Relaxed structures: P63/mmc Cd(0001) on I4122 CdAs2(100)

14 cells of Cd(0001) on 3 of CdAs2(100), with [5-4-10] along [010]; the film is strained by +3.2% and +1.4% in the plane and −5.1% along its normal. The learned potential PET-MAD placed the film on the substrate, for up to three pairs of terminations. DFT then relaxed up to 6 Å on each side of the interface, with the rest of the substrate held and the rest of the film rigid, and the same atoms of each slab alone.

The interface (As72Cd106), relaxed in r2SCAN+rVV10:
178
Lattice="0 7.9968 0 -14.1025 0 0 0 0 50.4" pbc="T T F"
Cd -14.021 0.507 7.178
Cd -9.32 0.507 7.178
Cd -4.62 0.507 7.178
As -12.112 2.208 7.267
As -7.411 2.208 7.267
As -2.71 2.208 7.267
As -13.511 3.607 8.705
As -8.81 3.607 8.705
As -4.109 3.607 8.705
As -11.251 0.548 8.878
As -6.551 0.548 8.878
As -1.85 0.548 8.878
As -9.939 2.097 10.274
As -5.238 2.097 10.274
As -0.537 2.097 10.274
Cd -11.802 4.062 10.692
Cd -7.101 4.062 10.692
Cd -2.4 4.062 10.692
Cd -13.014 0.09 10.956
Cd -8.313 0.09 10.956
Cd -3.612 0.09 10.956
As -9.995 5.995 11.317
As -5.295 5.995 11.317
As -0.594 5.995 11.317
As -13.515 4.482 12.815
As -8.814 4.482 12.815
As -4.113 4.482 12.815
As -11.165 7.513 12.815
As -6.464 7.513 12.815
As -1.763 7.513 12.815
As -12.34 5.998 14.33
As -7.639 5.998 14.33
As -2.938 5.998 14.33
Cd -9.402 0 14.814
Cd -4.701 0 14.814
Cd 0 0 14.814
Cd -10.577 3.998 14.814
Cd -5.876 3.998 14.814
Cd -1.175 3.998 14.814
As -12.34 1.999 15.298
As -7.639 1.999 15.298
As -2.938 1.999 15.298
As -11.165 0.484 16.813
As -6.464 0.484 16.813
As -1.763 0.484 16.813
As -13.515 3.514 16.813
As -8.814 3.514 16.813
As -4.113 3.514 16.813
As -9.989 1.999 18.329
As -5.288 1.999 18.329
As -0.588 1.999 18.329
Cd -12.927 0 18.813
Cd -8.226 0 18.813
Cd -3.526 0 18.813
Cd -11.752 3.998 18.813
Cd -7.051 3.998 18.813
Cd -2.35 3.998 18.813
As -9.989 5.998 19.297
As -5.288 5.998 19.297
As -0.588 5.998 19.297
As -13.515 4.482 20.812
As -8.814 4.482 20.812
As -4.113 4.482 20.812
As -11.165 7.513 20.812
As -6.464 7.513 20.812
As -1.763 7.513 20.812
As -12.34 5.998 22.327
As -7.639 5.998 22.327
As -2.938 5.998 22.327
Cd -9.402 0 22.811
Cd -4.701 0 22.811
Cd 0 0 22.811
Cd -10.577 3.998 22.811
Cd -5.876 3.998 22.811
Cd -1.175 3.998 22.811
As -12.34 1.999 23.295
As -7.639 1.999 23.295
As -2.938 1.999 23.295
As -11.165 0.484 24.81
As -6.464 0.484 24.81
As -1.763 0.484 24.81
As -13.515 3.514 24.81
As -8.814 3.514 24.81
As -4.113 3.514 24.81
As -9.981 1.998 26.325
As -5.283 2.002 26.323
As -0.587 1.993 26.326
Cd -11.664 4.057 26.689
Cd -6.988 4.085 26.733
Cd -2.387 3.988 26.79
Cd -12.931 7.994 26.834
Cd -3.462 0.035 26.875
Cd -8.162 0.103 26.909
As -0.606 5.959 27.26
As -9.972 6.082 27.266
As -5.259 6.097 27.38
As -13.513 4.31 28.622
As -4.198 4.406 28.791
As -8.726 4.596 28.762
As -1.722 7.392 28.908
As -11.204 7.471 28.855
As -6.377 7.72 28.859
As -12.349 5.745 30.179
As -2.743 5.672 30.297
As -7.679 6.239 30.281
Cd -1.027 3.4 30.548
Cd -6.073 3.888 30.648
Cd -10.399 3.842 30.676
Cd -9.622 0.042 31.066
Cd -0.057 7.604 31.055
Cd -5.635 1.04 31.404
Cd -2.687 1.589 32.05
Cd -8.063 2.446 32.135
Cd -3.955 6.923 32.377
Cd -13.795 1.72 32.823
Cd -10.81 2.095 32.863
Cd -12.696 4.466 32.904
Cd -4.422 3.789 33.042
Cd -9.472 5.33 33.044
Cd -6.564 5.922 32.976
Cd -11.732 7.332 33.016
Cd -1.532 4.675 33.076
Cd -1.793 7.551 34.205
Cd -6.967 1.011 34.45
Cd -9.052 3.27 35.315
Cd -10.071 0.521 35.437
Cd -4.099 1.662 35.371
Cd -1.194 2.263 35.403
Cd -6.197 3.855 35.446
Cd -4.982 6.896 35.429
Cd -13.245 0.012 35.535
Cd -12.201 2.845 35.476
Cd -0.11 5.235 35.527
Cd -11.162 5.66 35.475
Cd -8.075 6.333 35.478
Cd -3.107 4.645 35.569
Cd -5.469 0.56 38.03
Cd -2.447 1.131 38.03
Cd -13.527 1.702 38.03
Cd -10.505 2.273 38.03
Cd -7.483 2.844 38.03
Cd -4.461 3.416 38.03
Cd -1.439 3.987 38.03
Cd -12.52 4.558 38.03
Cd -9.498 5.129 38.03
Cd -6.476 5.7 38.03
Cd -3.454 6.272 38.03
Cd -0.432 6.843 38.03
Cd -11.513 7.414 38.03
Cd -8.491 7.985 38.03
Cd -10.178 0.57 40.623
Cd -7.156 1.142 40.623
Cd -4.134 1.713 40.623
Cd -1.112 2.284 40.623
Cd -12.193 2.855 40.623
Cd -9.171 3.426 40.623
Cd -6.149 3.998 40.623
Cd -3.127 4.569 40.623
Cd -0.105 5.14 40.623
Cd -11.186 5.711 40.623
Cd -8.164 6.282 40.623
Cd -5.142 6.854 40.623
Cd -2.12 7.425 40.623
Cd -13.2 7.996 40.623
Cd -5.469 0.554 43.327
Cd -2.447 1.125 43.327
Cd -13.528 1.696 43.327
Cd -10.506 2.267 43.327
Cd -7.484 2.839 43.327
Cd -4.462 3.41 43.327
Cd -1.44 3.981 43.327
Cd -12.52 4.552 43.327
Cd -9.498 5.123 43.327
Cd -6.476 5.695 43.327
Cd -3.454 6.266 43.327
Cd -0.432 6.837 43.327
Cd -11.513 7.408 43.327
Cd -8.491 7.979 43.327

The strained slab of P63/mmc Cd(0001) alone (Cd70), relaxed in r2SCAN+rVV10:
70
Lattice="0 7.9968 0 -14.1025 0 0 0 0 24" pbc="T T F"
Cd -5.454 0.542 6.705
Cd -2.432 1.114 6.705
Cd -13.513 1.685 6.705
Cd -10.491 2.256 6.705
Cd -7.469 2.827 6.705
Cd -4.447 3.398 6.705
Cd -1.425 3.97 6.705
Cd -12.505 4.541 6.705
Cd -9.483 5.112 6.705
Cd -6.461 5.683 6.705
Cd -3.439 6.255 6.705
Cd -0.417 6.826 6.705
Cd -11.498 7.397 6.705
Cd -8.476 7.968 6.705
Cd -10.163 0.561 9.409
Cd -7.141 1.133 9.409
Cd -4.119 1.704 9.409
Cd -1.097 2.275 9.409
Cd -12.178 2.846 9.409
Cd -9.156 3.417 9.409
Cd -6.134 3.988 9.409
Cd -3.112 4.56 9.409
Cd -0.09 5.131 9.409
Cd -11.17 5.702 9.409
Cd -8.149 6.273 9.409
Cd -5.127 6.845 9.409
Cd -2.104 7.416 9.409
Cd -13.185 7.987 9.409
Cd -5.453 0.55 11.997
Cd -2.431 1.121 11.997
Cd -13.512 1.692 11.997
Cd -10.49 2.263 11.997
Cd -7.468 2.835 11.997
Cd -4.446 3.406 11.997
Cd -1.424 3.977 11.997
Cd -12.505 4.548 11.997
Cd -9.483 5.119 11.997
Cd -6.461 5.691 11.997
Cd -3.439 6.262 11.997
Cd -0.417 6.833 11.997
Cd -11.497 7.404 11.997
Cd -8.475 7.975 11.997
Cd -10.163 0.561 14.591
Cd -7.141 1.132 14.591
Cd -4.119 1.703 14.591
Cd -1.097 2.274 14.591
Cd -12.178 2.845 14.591
Cd -9.156 3.417 14.591
Cd -6.134 3.988 14.591
Cd -3.112 4.559 14.591
Cd -0.09 5.13 14.591
Cd -11.17 5.701 14.591
Cd -8.148 6.273 14.591
Cd -5.126 6.844 14.591
Cd -2.104 7.415 14.591
Cd -13.185 7.986 14.591
Cd -5.454 0.544 17.295
Cd -2.432 1.115 17.295
Cd -13.512 1.686 17.295
Cd -10.49 2.258 17.295
Cd -7.468 2.829 17.295
Cd -4.446 3.4 17.295
Cd -1.424 3.971 17.295
Cd -12.505 4.542 17.295
Cd -9.483 5.114 17.295
Cd -6.461 5.685 17.295
Cd -3.439 6.256 17.295
Cd -0.417 6.827 17.295
Cd -11.498 7.398 17.295
Cd -8.476 7.97 17.295
